Relaxed structures from a DFT study of GeH4 adsorbed on bare NiAl(110)

They can include metastable forms and reference structures, such as a clean host or a free molecule. Learned potentials proposed many of the starting structures, and made any amorphous part.

A slab (Al32GeH4Ni32), relaxed in r2SCAN+rVV10 with the first 32 atoms held:
69
Lattice="11.4299 0 0 -5.7149 8.0822 0 0 0 23" pbc="T T F"
Al 1.429 0 5
Al 4.286 0 5
Al 7.144 0 5
Al 10.001 0 5
Ni 0 2.021 5
Ni 2.857 2.021 5
Ni 5.715 2.021 5
Ni 8.572 2.021 5
Al -1.429 4.041 5
Al 1.429 4.041 5
Al 4.286 4.041 5
Al 7.144 4.041 5
Ni -2.857 6.062 5
Ni 0 6.062 5
Ni 2.857 6.062 5
Ni 5.715 6.062 5
Ni 0 0 7.021
Ni 2.857 0 7.021
Ni 5.715 0 7.021
Ni 8.572 0 7.021
Al -1.429 2.021 7.021
Al 1.429 2.021 7.021
Al 4.286 2.021 7.021
Al 7.144 2.021 7.021
Ni -2.857 4.041 7.021
Ni 0 4.041 7.021
Ni 2.857 4.041 7.021
Ni 5.715 4.041 7.021
Al -4.286 6.062 7.021
Al -1.429 6.062 7.021
Al 1.429 6.062 7.021
Al 4.286 6.062 7.021
Al 7.15 0.017 9.024
Ni 0.006 2.022 9.027
Ni 8.59 2.023 9.017
Al -1.411 4.045 9.047
Al 1.412 4.041 8.988
Al 4.279 4.042 9.047
Ni 5.713 6.032 9.049
Ni -2.846 6.058 9.012
Ni 0.014 6.067 9.031
Ni 2.838 6.05 9.03
Al -4.29 8.067 9.028
Al -1.432 8.078 9.032
Al 4.289 8.078 9.03
Ni 2.855 2.035 9.055
Ni 5.693 2.031 9.062
Al 7.143 4.036 9.064
Ni 5.717 0.016 10.927
Ni 8.586 0.019 10.946
Ni -2.807 4.047 10.945
Ni 2.744 4.047 10.933
Ni -2.861 8.063 10.939
Ni 5.711 8.068 10.944
Ni 0.068 4.039 10.988
Ni 5.663 4.065 11.034
Al 1.414 1.951 11.115
Al 7.167 2.029 11.099
Al -4.271 6.056 11.13
Al -1.418 6.07 11.143
Al 1.427 6.143 11.125
Al 4.272 6.093 11.106
Al -1.417 2.023 11.152
Al 4.269 1.981 11.2
H 1.437 4.3 11.942
H 4.268 2.197 13.217
Ge 5.059 3.606 13.239
H 4.052 4.46 14.021
H 6.206 3.242 14.193

A slab (Al32GeH4Ni32), relaxed in r2SCAN+rVV10 with the first 32 atoms held:
69
Lattice="11.4299 0 0 -5.7149 8.0822 0 0 0 23" pbc="T T F"
Al 1.429 0 5
Al 4.286 0 5
Al 7.144 0 5
Al 10.001 0 5
Ni 0 2.021 5
Ni 2.857 2.021 5
Ni 5.715 2.021 5
Ni 8.572 2.021 5
Al -1.429 4.041 5
Al 1.429 4.041 5
Al 4.286 4.041 5
Al 7.144 4.041 5
Ni -2.857 6.062 5
Ni 0 6.062 5
Ni 2.857 6.062 5
Ni 5.715 6.062 5
Ni 0 0 7.021
Ni 2.857 0 7.021
Ni 5.715 0 7.021
Ni 8.572 0 7.021
Al -1.429 2.021 7.021
Al 1.429 2.021 7.021
Al 4.286 2.021 7.021
Al 7.144 2.021 7.021
Ni -2.857 4.041 7.021
Ni 0 4.041 7.021
Ni 2.857 4.041 7.021
Ni 5.715 4.041 7.021
Al -4.286 6.062 7.021
Al -1.429 6.062 7.021
Al 1.429 6.062 7.021
Al 4.286 6.062 7.021
Al 1.429 0.001 9.042
Al 4.286 0 9.041
Al 7.144 0 9.041
Al 10.001 0 9.042
Ni 0 2.021 9.014
Ni 2.858 2.021 9.014
Ni 5.715 2.02 9.013
Ni 8.573 2.02 9.013
Al -1.429 4.041 9.043
Al 1.429 4.041 9.043
Al 4.286 4.041 9.042
Al 7.144 4.042 9.043
Ni -2.857 6.062 9.013
Ni 0 6.062 9.013
Ni 2.858 6.062 9.014
Ni 5.714 6.062 9.013
Ni 0 0.001 10.946
Ni 2.858 0.001 10.947
Ni 5.715 0.001 10.946
Ni 8.572 0.001 10.946
Ni -0.001 4.042 10.947
Ni 2.859 4.042 10.947
Ni 5.716 4.043 10.947
Ni 8.571 4.042 10.951
Al -1.428 2.02 11.141
Al 1.428 2.021 11.142
Al 4.286 2.021 11.141
Al 7.143 2.018 11.138
Al -4.287 6.066 11.136
Al -1.428 6.063 11.14
Al 1.429 6.062 11.142
Al 4.286 6.063 11.142
H -2.787 4.143 14.246
H 6.826 2.455 14.295
H 6.272 4.872 14.356
Ge 7.269 3.818 14.816
H 7.329 3.787 16.338

A slab (Al32GeH4Ni32), relaxed in r2SCAN+rVV10 with the first 32 atoms held:
69
Lattice="11.4299 0 0 -5.7149 8.0822 0 0 0 23" pbc="T T F"
Al 1.429 0 5
Al 4.286 0 5
Al 7.144 0 5
Al 10.001 0 5
Ni 0 2.021 5
Ni 2.857 2.021 5
Ni 5.715 2.021 5
Ni 8.572 2.021 5
Al -1.429 4.041 5
Al 1.429 4.041 5
Al 4.286 4.041 5
Al 7.144 4.041 5
Ni -2.857 6.062 5
Ni 0 6.062 5
Ni 2.857 6.062 5
Ni 5.715 6.062 5
Ni 0 0 7.021
Ni 2.857 0 7.021
Ni 5.715 0 7.021
Ni 8.572 0 7.021
Al -1.429 2.021 7.021
Al 1.429 2.021 7.021
Al 4.286 2.021 7.021
Al 7.144 2.021 7.021
Ni -2.857 4.041 7.021
Ni 0 4.041 7.021
Ni 2.857 4.041 7.021
Ni 5.715 4.041 7.021
Al -4.286 6.062 7.021
Al -1.429 6.062 7.021
Al 1.429 6.062 7.021
Al 4.286 6.062 7.021
Al 9.994 0.012 9.024
Ni 5.703 2.014 9.028
Ni 8.555 2.022 9.011
Al 1.435 4.035 9.049
Al 4.303 4.035 8.986
Al 7.127 4.04 9.047
Ni 2.871 6.042 9.028
Ni -2.868 6.058 9.02
Ni 5.708 6.059 9.027
Al -4.284 8.076 9.03
Al -1.426 8.061 9.027
Al 1.427 8.075 9.031
Ni 0.018 2.031 9.055
Ni 2.865 2.027 9.055
Al -1.429 4.037 9.063
Ni 0.003 6.032 9.057
Ni -0.004 0.015 10.925
Ni 8.564 0.017 10.946
Ni 8.52 4.037 10.945
Ni 2.974 4.064 10.93
Ni -2.858 8.061 10.938
Ni 0.006 8.067 10.944
Ni 5.647 4.045 10.989
Ni 0.048 4.06 11.035
Al 4.296 1.943 11.118
Al 7.133 2.015 11.145
Al 9.98 2.027 11.093
Al -1.445 6.054 11.134
Al 1.443 6.088 11.116
Al 4.293 6.138 11.119
Al 7.133 6.064 11.149
Al 1.444 1.977 11.193
H 4.274 3.763 11.938
H 1.47 2.189 13.173
Ge 0.655 3.595 13.235
H 1.658 4.438 14.033
H -0.473 3.184 14.194

A slab (Al32GeH4Ni32), relaxed in rev-vdW-DF2 with the first 32 atoms held:
69
Lattice="11.5225 0 0 -5.7612 8.1476 0 0 0 23.1863" pbc="T T F"
Al 1.441 0 5.04
Al 4.321 0 5.04
Al 7.202 0 5.04
Al 10.082 0 5.04
Ni 0 2.037 5.04
Ni 2.88 2.037 5.04
Ni 5.761 2.037 5.04
Ni 8.641 2.037 5.04
Al -1.441 4.074 5.04
Al 1.441 4.074 5.04
Al 4.321 4.074 5.04
Al 7.202 4.074 5.04
Ni -2.88 6.111 5.04
Ni 0 6.111 5.04
Ni 2.88 6.111 5.04
Ni 5.761 6.111 5.04
Ni 0 0 7.078
Ni 2.88 0 7.078
Ni 5.761 0 7.078
Ni 8.641 0 7.078
Al -1.441 2.037 7.078
Al 1.441 2.037 7.078
Al 4.321 2.037 7.078
Al 7.202 2.037 7.078
Ni -2.88 4.074 7.078
Ni 0 4.074 7.078
Ni 2.88 4.074 7.078
Ni 5.761 4.074 7.078
Al -4.321 6.111 7.078
Al -1.441 6.111 7.078
Al 1.441 6.111 7.078
Al 4.321 6.111 7.078
Al 1.44 0 9.117
Al 4.321 0 9.118
Al 7.201 0 9.117
Al 10.082 0.001 9.117
Ni 0 2.037 9.083
Ni 2.88 2.037 9.082
Ni 5.762 2.037 9.082
Ni 8.642 2.037 9.083
Al -1.44 4.074 9.119
Al 1.44 4.074 9.118
Al 4.321 4.074 9.117
Al 7.202 4.074 9.118
Ni -2.881 6.111 9.083
Ni 0 6.111 9.083
Ni 2.88 6.111 9.082
Ni 5.761 6.111 9.082
Ni 0 0.001 11.039
Ni 2.88 0 11.04
Ni 5.762 0 11.04
Ni 8.642 0 11.039
Ni -2.882 4.074 11.04
Ni 0.001 4.074 11.04
Ni 2.882 4.074 11.04
Ni 5.76 4.073 11.04
Al -1.441 2.037 11.243
Al 1.44 2.037 11.241
Al 4.321 2.034 11.237
Al 7.202 2.036 11.242
Al -4.321 6.111 11.241
Al -1.44 6.111 11.242
Al 1.44 6.111 11.241
Al 4.321 6.114 11.241
H 4.315 5.867 14.307
H 3.074 3.706 14.505
H 5.581 3.72 14.479
Ge 4.328 4.47 14.955
H 4.342 4.612 16.486

A slab (Al32GeH4Ni32), relaxed in vdW-DF2 with the first 32 atoms held:
69
Lattice="11.7522 0 0 -5.8761 8.3101 0 0 0 23.6486" pbc="T T F"
Al 1.469 0 5.141
Al 4.407 0 5.141
Al 7.346 0 5.141
Al 10.283 0 5.141
Ni 0 2.078 5.141
Ni 2.938 2.078 5.141
Ni 5.876 2.078 5.141
Ni 8.814 2.078 5.141
Al -1.469 4.155 5.141
Al 1.469 4.155 5.141
Al 4.407 4.155 5.141
Al 7.346 4.155 5.141
Ni -2.938 6.233 5.141
Ni 0 6.233 5.141
Ni 2.938 6.233 5.141
Ni 5.876 6.233 5.141
Ni 0 0 7.219
Ni 2.938 0 7.219
Ni 5.876 0 7.219
Ni 8.814 0 7.219
Al -1.469 2.078 7.219
Al 1.469 2.078 7.219
Al 4.407 2.078 7.219
Al 7.346 2.078 7.219
Ni -2.938 4.155 7.219
Ni 0 4.155 7.219
Ni 2.938 4.155 7.219
Ni 5.876 4.155 7.219
Al -4.407 6.233 7.219
Al -1.469 6.233 7.219
Al 1.469 6.233 7.219
Al 4.407 6.233 7.219
Al 1.469 0.001 9.312
Al 4.407 0 9.312
Al 7.345 0.001 9.312
Al 10.283 0.001 9.312
Ni 0 2.078 9.253
Ni 2.938 2.078 9.251
Ni 5.877 2.078 9.251
Ni 8.814 2.078 9.253
Al -1.469 4.155 9.313
Al 1.468 4.156 9.312
Al 4.407 4.155 9.31
Al 7.346 4.155 9.312
Ni -2.938 6.233 9.253
Ni 0 6.233 9.253
Ni 2.938 6.233 9.251
Ni 5.876 6.233 9.251
Ni 0 0.001 11.279
Ni 2.937 0 11.28
Ni 5.877 0 11.28
Ni 8.814 0.001 11.279
Ni -2.939 4.156 11.28
Ni 0.001 4.156 11.28
Ni 2.94 4.155 11.278
Ni 5.875 4.155 11.278
Al -1.469 2.078 11.477
Al 1.469 2.078 11.476
Al 4.407 2.076 11.469
Al 7.345 2.078 11.477
Al -4.408 6.233 11.475
Al -1.469 6.233 11.476
Al 1.47 6.233 11.476
Al 4.407 6.236 11.471
H 4.404 5.766 14.884
H 3.153 3.595 14.988
H 5.664 3.6 14.968
Ge 4.411 4.341 15.469
H 4.422 4.411 17.007

A slab (Al32GeH4Ni32), relaxed in rev-vdW-DF2 with the first 32 atoms held:
69
Lattice="11.5225 0 0 -5.7612 8.1476 0 0 0 23.1863" pbc="T T F"
Al 1.441 0 5.04
Al 4.321 0 5.04
Al 7.202 0 5.04
Al 10.082 0 5.04
Ni 0 2.037 5.04
Ni 2.88 2.037 5.04
Ni 5.761 2.037 5.04
Ni 8.641 2.037 5.04
Al -1.441 4.074 5.04
Al 1.441 4.074 5.04
Al 4.321 4.074 5.04
Al 7.202 4.074 5.04
Ni -2.88 6.111 5.04
Ni 0 6.111 5.04
Ni 2.88 6.111 5.04
Ni 5.761 6.111 5.04
Ni 0 0 7.078
Ni 2.88 0 7.078
Ni 5.761 0 7.078
Ni 8.641 0 7.078
Al -1.441 2.037 7.078
Al 1.441 2.037 7.078
Al 4.321 2.037 7.078
Al 7.202 2.037 7.078
Ni -2.88 4.074 7.078
Ni 0 4.074 7.078
Ni 2.88 4.074 7.078
Ni 5.761 4.074 7.078
Al -4.321 6.111 7.078
Al -1.441 6.111 7.078
Al 1.441 6.111 7.078
Al 4.321 6.111 7.078
Al 4.34 0.005 9.115
Al 7.208 0.004 9.108
Al 10.078 0.002 9.145
Ni -0.009 2.012 9.118
Ni 2.886 2.03 9.082
Ni 5.772 2.041 9.095
Ni 8.625 2.016 9.113
Al -1.44 4.083 9.097
Al 1.437 4.065 9.092
Al 4.316 4.071 9.096
Al 7.201 4.092 9.092
Ni -2.87 6.117 9.086
Ni 0.004 6.122 9.095
Ni 2.865 6.144 9.107
Ni 5.752 6.138 9.13
Al 1.429 0 9.16
Ni 2.947 0.008 11.035
Ni 2.865 4.04 11.026
Ni -2.883 4.109 11.026
Ni 0.004 4.063 11.032
Ni 5.759 4.088 11.025
Ni 0.054 8.144 11.087
Ni 8.62 0.005 11.211
Al 1.459 2.039 11.216
Al -1.471 2.124 11.156
Al 7.189 2.127 11.208
Al 1.43 6.04 11.207
Al 4.282 6.023 11.155
Al -4.294 6.105 11.22
Ni 5.748 8.135 11.239
Al 4.334 2.047 11.251
Al -1.429 6.112 11.257
H 7.173 0.311 12.038
H -5.589 8.109 12.851
Ge 9.977 0.003 13.182
H 9.991 1.241 14.119
H 4.163 6.908 14.114

A slab (Al32GeH4Ni32), relaxed in vdW-DF2 with the first 32 atoms held:
69
Lattice="11.7522 0 0 -5.8761 8.3101 0 0 0 23.6486" pbc="T T F"
Al 1.469 0 5.141
Al 4.407 0 5.141
Al 7.346 0 5.141
Al 10.283 0 5.141
Ni 0 2.078 5.141
Ni 2.938 2.078 5.141
Ni 5.876 2.078 5.141
Ni 8.814 2.078 5.141
Al -1.469 4.155 5.141
Al 1.469 4.155 5.141
Al 4.407 4.155 5.141
Al 7.346 4.155 5.141
Ni -2.938 6.233 5.141
Ni 0 6.233 5.141
Ni 2.938 6.233 5.141
Ni 5.876 6.233 5.141
Ni 0 0 7.219
Ni 2.938 0 7.219
Ni 5.876 0 7.219
Ni 8.814 0 7.219
Al -1.469 2.078 7.219
Al 1.469 2.078 7.219
Al 4.407 2.078 7.219
Al 7.346 2.078 7.219
Ni -2.938 4.155 7.219
Ni 0 4.155 7.219
Ni 2.938 4.155 7.219
Ni 5.876 4.155 7.219
Al -4.407 6.233 7.219
Al -1.469 6.233 7.219
Al 1.469 6.233 7.219
Al 4.407 6.233 7.219
Ni 2.94 2.065 9.245
Al 4.433 0.007 9.312
Al 7.358 0.004 9.31
Ni -0.014 2.047 9.285
Ni 5.898 2.082 9.267
Ni 8.793 2.054 9.286
Al 1.464 4.144 9.278
Al 4.4 4.146 9.28
Al -1.468 4.169 9.282
Al 7.346 4.181 9.279
Ni -2.93 6.244 9.254
Ni 0.008 6.25 9.263
Ni 2.923 6.271 9.273
Ni 5.86 6.26 9.299
Al 10.275 0.002 9.366
Al -4.425 8.308 9.368
Ni 3.014 0.01 11.275
Ni 0.002 4.142 11.264
Ni 2.921 4.112 11.254
Ni -2.936 4.199 11.259
Ni 5.868 4.179 11.255
Ni 0.054 8.301 11.337
Al 1.493 2.081 11.445
Al -1.505 2.172 11.362
Al 7.331 2.197 11.429
Al 1.457 6.144 11.432
Al 4.358 6.139 11.364
Al -4.377 6.232 11.449
Ni 0 0.007 11.511
Al 4.421 2.092 11.479
Al -1.454 6.236 11.495
Ni 2.922 8.282 11.518
H 7.301 0.509 12.259
H 0.059 0.006 13.211
Ge 4.266 8.257 13.571
H 10.075 1.189 14.509
H 4.293 7.009 14.503
